Relaxed crystal structures

CsTaO3 (Pmma), relaxed in r2SCAN:
{"group": "Pmma", "cell": {"a": 6.791, "b": 3.945, "c": 7.277}, "sites": [["Cs", "2e", 0.25, 0, 0.3287], ["Ta", "2f", 0.25, 0.5, 0.8719], ["O", "2b", 0, 0.5, 0], ["O", "2e", 0.25, 0, 0.8955], ["O", "2f", 0.25, 0.5, 0.6242]]}

CsTaO3 (Cmcm), relaxed in r2SCAN:
{"group": "Cmcm", "cell": {"a": 8.311, "b": 7.88, "c": 6.616}, "sites": [["Cs", "4c", 0, 0.3765, 0.25], ["Ta", "4c", 0, 0.8724, 0.25], ["O", "4a", 0, 0, 0], ["O", "8g", 0.1674, 0.7303, 0.25]]}

LuBO3 (C2/m), relaxed in r2SCAN:
{"group": "C2/m", "cell": {"a": 6.691, "b": 8.787, "c": 4.675, "beta": 113.95}, "sites": [["Lu", "4g", 0, 0.3086, 0], ["B", "4i", 0.277, 0, 0.3596], ["O", "4i", 0.339, 0, 0.677], ["O", "8j", 0.2531, 0.1374, 0.2049]]}

RbTaO3 (R-3), relaxed in r2SCAN:
{"group": "R-3", "cell": {"a": 5.479, "c": 18.831}, "sites": [["Rb", "6c", 0, 0, 0.1358], ["Ta", "6c", 0, 0, 0.3401], ["O", "18f", 0.005, 0.4378, 0.938]]}

CsTaO3 (R-3), relaxed in r2SCAN:
{"group": "R-3", "cell": {"a": 5.518, "c": 20.617}, "sites": [["Cs", "6c", 0, 0, 0.1271], ["Ta", "6c", 0, 0, 0.3375], ["O", "18f", 0.003, 0.4533, 0.9428]]}

CsSbO3 (R-3), relaxed in r2SCAN:
{"group": "R-3", "cell": {"a": 5.435, "c": 23.527}, "sites": [["Cs", "6c", 0, 0, 0.1209], ["Sb", "6c", 0, 0, 0.3335], ["O", "18f", 0.0006, 0.4044, 0.9514]]}

LuBO3 (P63/mmc), relaxed in r2SCAN:
{"group": "P6_3/mmc", "cell": {"a": 5.159, "c": 6.137}, "sites": [["Lu", "2a", 0, 0, 0], ["B", "2c", "1/3", "2/3", 0.25], ["O", "6h", 0.1795, 0.359, 0.25]]}

LuBO3 (R3), relaxed in r2SCAN:
{"group": "R3", "cell": {"a": 4.983, "c": 17.102}, "sites": [["Lu", "3a", 0, 0, 0.092], ["Lu", "3a", 0, 0, 0.9098], ["B", "3a", 0, 0, 0.3333], ["B", "3a", 0, 0, 0.5036], ["O", "9b", 0.2471, 0.358, 0.0008], ["O", "9b", 0.6131, 0.6733, 0.1696]]}
